Relaxed structures: Rb2Au2Zr2PN3

In Rb2Au2Zr2PN3, every Rb atom was replaced by K or Cs. Each began in the structure of Rb2Au2Zr2PN3, and the atoms and the lattice relaxed within its symmetry.

K2Au2Zr2PN3 (Fmm2), held on the lattice of Rb2Au2Zr2PN3, relaxed in PBEsol (VASP):
{"group": "Fmm2", "cell": {"a": 7.064, "b": 8.63, "c": 16.369}, "sites": [["Au", "8d", 0.2465, 0, 0.5476], ["K", "8d", 0.2461, 0, 0.2943], ["N", "4a", 0, 0, 0.4765], ["N", "8b", 0.25, 0.25, 0.3966], ["P", "4a", 0, 0, 0.1288], ["Zr", "8c", 0, 0.2367, 0.4588]]}
